Relaxed structures: P-31m SrSb2O6(11-20) on P-3m1 La2O2Se(0001)

2 cells of SrSb2O6(11-20) on 7 of La2O2Se(0001), with [1-101] along [5-4-10]; the film is strained by +1.9% and +0.8% in the plane and −1.1% along its normal. The learned potential PET-MAD placed the film on the substrate, for up to three pairs of terminations. DFT then relaxed up to 6 Å on each side of the interface, with the rest of the substrate held and the rest of the film rigid, and the same atoms of each slab alone.

The interface (42 La, 126 O, 28 Sb, 21 Se and 14 Sr atoms), relaxed in r2SCAN+rVV10:
231
Lattice="-2.037 10.5846 0 -8.148 -7.0564 0 0 0 51.84" pbc="T T F"
O -8.15 -4.706 6.657
O -6.113 -1.178 6.657
O -2.039 -1.178 6.657
O -8.15 2.351 6.657
O -4.076 2.351 6.657
O -6.113 5.879 6.657
O -2.039 5.879 6.657
La -8.151 -2.352 7.201
La -4.077 -2.352 7.201
La -6.114 1.176 7.201
La -2.04 1.176 7.201
La -8.151 4.704 7.201
La -4.077 4.704 7.201
La -2.04 8.232 7.201
Se -6.112 -3.525 9.281
Se -8.149 0.003 9.281
Se -4.075 0.003 9.281
Se -0.001 0.003 9.281
Se -6.112 3.531 9.281
Se -2.038 3.531 9.281
Se -4.075 7.059 9.281
La -8.148 -4.704 11.355
La -6.111 -1.176 11.355
La -2.037 -1.176 11.355
La -8.148 2.352 11.355
La -4.074 2.352 11.355
La -6.111 5.88 11.355
La -2.037 5.88 11.355
O -8.148 -2.352 11.985
O -4.074 -2.352 11.985
O -6.111 1.176 11.985
O -2.037 1.176 11.985
O -8.148 4.704 11.985
O -4.074 4.704 11.985
O -2.037 8.232 11.985
O -8.148 -4.704 13.755
O -6.111 -1.176 13.755
O -2.037 -1.176 13.755
O -8.148 2.352 13.755
O -4.074 2.352 13.755
O -6.111 5.88 13.755
O -2.037 5.88 13.755
La -8.148 -2.352 14.385
La -4.074 -2.352 14.385
La -6.111 1.176 14.385
La -2.037 1.176 14.385
La -8.148 4.704 14.385
La -4.074 4.704 14.385
La -2.037 8.232 14.385
Se -6.111 -3.528 16.446
Se -8.148 0 16.446
Se -4.074 0 16.446
Se 0 0 16.446
Se -6.111 3.528 16.446
Se -2.037 3.528 16.446
Se -4.074 7.056 16.446
La -8.148 -4.704 18.507
La -6.111 -1.176 18.507
La -2.037 -1.176 18.507
La -8.148 2.352 18.507
La -4.074 2.352 18.507
La -6.111 5.88 18.507
La -2.037 5.88 18.507
O -8.148 -2.352 19.138
O -4.074 -2.352 19.138
O -6.111 1.176 19.138
O -2.037 1.176 19.138
O -8.148 4.704 19.138
O -4.074 4.704 19.138
O -2.037 8.232 19.138
O -8.148 -4.704 20.907
O -6.111 -1.176 20.907
O -2.037 -1.176 20.907
O -8.148 2.352 20.907
O -4.074 2.352 20.907
O -6.111 5.88 20.907
O -2.037 5.88 20.907
La -8.138 -2.355 21.518
La -4.095 -2.335 21.514
La -2.017 1.153 21.531
La -4.103 4.686 21.548
La -2.034 8.243 21.526
La -6.117 1.213 21.558
La -8.135 4.68 21.579
Se -1.886 3.433 23.503
Se -4.13 7.192 23.457
Se -4.101 0.078 23.604
Se -6.212 3.46 23.648
Se -6.093 -3.53 23.68
Se -8.183 -0.001 23.654
Se -10.119 3.432 23.704
La -2.283 5.786 25.323
La -6.089 -1.122 25.636
O -4.113 4.652 25.587
La -8.058 -4.742 25.706
La -2.196 -1.13 25.658
La -3.825 2.465 25.695
La -5.898 5.991 25.746
La -8.407 1.962 26.143
O -1.648 1.128 26.159
O -4.241 -2.046 26.34
O -3.822 7.152 26.628
O -6.245 1.048 26.665
O -1.574 3.989 26.731
O -8.351 4.117 26.701
O -7.287 -2.268 27.377
O -9.266 -0.152 27.402
O -2.531 9.281 27.454
O -3.753 1.318 27.716
O -5.541 3.579 27.802
O -6.963 6.017 27.773
Sb -9.04 -2.024 28.256
Sb -2.94 7.559 28.325
Sb -5.502 1.663 28.433
Sb -7.333 4.25 28.416
Sr -1.355 0.99 28.648
Sr -5.154 -2.468 28.838
O -7.422 2.22 28.854
O -2.73 5.676 28.944
O -4.741 7.865 29.22
O -7.051 -6.089 29.354
O -5.529 -0.081 29.426
O -1.032 3.357 29.353
O -8.256 -1.393 29.996
O -2.444 8.385 30.107
O -4.599 2.171 30.184
O -6.671 4.779 30.22
O -2.509 -0.035 30.437
O -6.469 -3.536 30.586
Sr -4.261 4.543 30.906
Sb -8.351 -3.099 31.046
Sb -4.395 0.375 31.022
Sb -4.253 8.634 30.981
Sb -6.386 -5.454 31.101
Sr -8.321 0.976 31.053
O -4.169 -1.592 31.472
O -8.247 -5.005 31.692
O -8.412 3.357 32.019
O -1.958 4.244 31.965
O -4.265 6.887 31.959
O -6.078 0.584 32.074
O -7.717 -2.219 32.704
O -3.662 1.211 32.674
O -7.462 5.66 32.749
O -3.39 9.187 32.678
O -5.548 3.454 33.007
O -1.474 6.983 33.007
Sr -5.367 -2.561 33.65
Sr -1.293 0.967 33.65
Sb -5.376 1.565 33.649
Sb -7.396 3.897 33.648
Sb -1.302 5.093 33.649
Sb -3.322 7.426 33.648
O -7.225 2.006 34.288
O -3.151 5.535 34.288
O -5.329 -0.185 34.625
O -1.255 3.344 34.625
O -9.121 4.204 34.622
O -5.048 7.732 34.622
O -8.461 -1.409 35.287
O -4.388 2.119 35.287
O -6.706 4.787 35.29
O -2.632 8.315 35.29
O -6.567 -3.602 35.623
O -2.493 -0.074 35.623
Sb -6.395 -5.492 36.264
Sb -8.414 -3.159 36.264
Sb -2.321 -1.963 36.264
Sb -4.34 0.369 36.264
Sr -8.423 0.967 36.265
Sr -4.349 4.495 36.265
O -8.243 -5.05 36.903
O -4.169 -1.522 36.903
O -6.066 0.676 37.238
O -8.384 3.343 37.241
O -1.992 4.204 37.238
O -4.31 6.872 37.241
O -7.724 -2.27 37.906
O -3.65 1.258 37.906
O -7.443 5.647 37.903
O -3.369 9.176 37.903
O -5.548 3.454 38.238
O -1.474 6.983 38.238
Sr -5.367 -2.561 38.88
Sr -1.293 0.967 38.88
Sb -5.376 1.565 38.88
Sb -7.396 3.897 38.879
Sb -1.302 5.093 38.88
Sb -3.322 7.426 38.879
O -7.225 2.006 39.518
O -3.151 5.535 39.518
O -5.329 -0.185 39.856
O -1.255 3.344 39.856
O -9.121 4.204 39.853
O -5.048 7.732 39.853
O -8.474 -1.412 40.537
O -4.4 2.117 40.537
O -6.71 4.788 40.535
O -2.636 8.316 40.535
O -6.55 -3.584 40.925
O -2.476 -0.056 40.925
Sb -6.399 -5.502 41.507
Sb -8.427 -3.163 41.508
Sb -2.325 -1.974 41.507
Sb -4.353 0.365 41.508
Sr -8.537 0.869 41.618
Sr -4.463 4.397 41.618
O -8.254 -5.062 42.146
O -4.18 -1.534 42.146
O -6.17 0.549 42.328
O -8.511 3.258 42.327
O -2.096 4.077 42.328
O -4.437 6.786 42.327
O -7.911 -2.268 43.22
O -3.837 1.26 43.22
O -7.477 5.464 43.219
O -3.403 8.992 43.219
O -5.763 3.271 43.857
O -1.689 6.799 43.857
Sb -5.711 1.264 44.089
Sb -7.741 3.608 44.09
Sb -1.637 4.793 44.089
Sb -3.667 7.136 44.09
Sr -5.283 -2.486 44.16
Sr -1.209 1.043 44.16
O -7.62 1.661 44.483
O -3.545 5.189 44.483
O -5.405 -0.22 45.158
O -1.331 3.309 45.158
O -9.166 4.125 45.157
O -5.092 7.653 45.157

The strained slab of P-31m SrSb2O6(11-20) alone (84 O, 28 Sb and 14 Sr atoms), relaxed in r2SCAN+rVV10:
126
Lattice="-2.037 10.5846 0 -8.148 -7.0564 0 0 0 32" pbc="T T F"
O -7.64 -2.137 7.141
O -3.567 1.391 7.141
O -7.302 5.707 7.138
O -3.228 9.235 7.139
O -9.154 0.328 7.94
O -5.08 3.856 7.941
Sr -5.41 -2.604 8.154
Sb -9.062 -1.64 8.206
Sr -1.337 0.924 8.155
Sb -4.989 1.888 8.206
Sb -7.015 4.229 8.205
Sb -2.941 7.757 8.205
O -6.969 2.221 8.34
O -2.895 5.749 8.341
O -5.301 0.029 9.035
O -1.228 3.557 9.035
O -8.899 4.186 9.034
O -4.825 7.715 9.034
O -8.312 -1.339 9.984
O -4.239 2.189 9.984
O -6.61 4.93 9.982
O -2.536 8.458 9.982
O -6.576 -3.612 10.116
O -2.503 -0.085 10.116
Sr -8.289 1.078 10.591
Sr -4.215 4.607 10.588
Sb -6.405 -5.501 10.76
Sb -8.422 -3.174 10.761
Sb -2.33 -1.973 10.76
Sb -4.348 0.354 10.761
O -8.308 -5.113 11.26
O -4.233 -1.585 11.26
O -6.072 0.667 11.713
O -8.378 3.333 11.712
O -1.998 4.196 11.713
O -4.304 6.86 11.712
O -7.734 -2.385 12.446
O -3.66 1.143 12.447
O -7.56 5.651 12.445
O -3.486 9.179 12.445
O -5.559 3.441 12.73
O -1.485 6.97 12.73
Sr -5.378 -2.574 13.372
Sr -1.304 0.954 13.372
Sb -5.386 1.552 13.371
Sb -7.406 3.884 13.371
Sb -1.312 5.08 13.371
Sb -3.332 7.412 13.371
O -7.235 1.993 14.01
O -3.161 5.521 14.01
O -5.339 -0.198 14.348
O -1.265 3.33 14.348
O -9.132 4.191 14.345
O -5.058 7.719 14.345
O -8.472 -1.422 15.01
O -4.398 2.106 15.01
O -6.716 4.773 15.013
O -2.642 8.302 15.013
O -6.577 -3.615 15.345
O -2.503 -0.087 15.345
Sb -6.405 -5.505 15.987
Sb -8.425 -3.172 15.986
Sb -2.331 -1.977 15.987
Sb -4.351 0.356 15.986
Sr -8.433 0.954 15.988
Sr -4.359 4.482 15.988
O -8.254 -5.063 16.626
O -4.18 -1.535 16.626
O -6.076 0.662 16.96
O -8.395 3.33 16.963
O -2.002 4.191 16.96
O -4.321 6.859 16.963
O -7.734 -2.283 17.628
O -3.66 1.245 17.628
O -7.453 5.634 17.625
O -3.379 9.162 17.625
O -5.559 3.441 17.961
O -1.485 6.97 17.961
Sr -5.378 -2.574 18.603
Sr -1.304 0.954 18.603
Sb -5.386 1.552 18.602
Sb -7.406 3.884 18.602
Sb -1.312 5.08 18.602
Sb -3.332 7.412 18.602
O -7.235 1.993 19.241
O -3.161 5.521 19.241
O -5.339 -0.198 19.579
O -1.265 3.33 19.579
O -9.132 4.191 19.576
O -5.058 7.719 19.576
O -8.485 -1.425 20.26
O -4.41 2.103 20.26
O -6.72 4.774 20.257
O -2.646 8.303 20.257
O -6.56 -3.597 20.648
O -2.486 -0.069 20.648
Sb -6.409 -5.515 21.23
Sb -8.437 -3.176 21.23
Sb -2.335 -1.987 21.23
Sb -4.363 0.352 21.23
Sr -8.547 0.856 21.341
Sr -4.473 4.384 21.341
O -8.264 -5.075 21.868
O -4.19 -1.547 21.868
O -6.18 0.536 22.05
O -8.521 3.244 22.05
O -2.106 4.064 22.05
O -4.447 6.773 22.05
O -7.921 -2.281 22.942
O -3.847 1.247 22.942
O -7.487 5.451 22.942
O -3.413 8.979 22.942
O -5.773 3.258 23.579
O -1.699 6.786 23.579
Sb -5.721 1.251 23.811
Sb -7.752 3.594 23.812
Sb -1.647 4.779 23.811
Sb -3.678 7.123 23.812
Sr -5.293 -2.499 23.882
Sr -1.219 1.029 23.882
O -7.63 1.648 24.206
O -3.556 5.176 24.206
O -5.415 -0.233 24.881
O -1.341 3.296 24.881
O -9.176 4.112 24.88
O -5.102 7.64 24.88
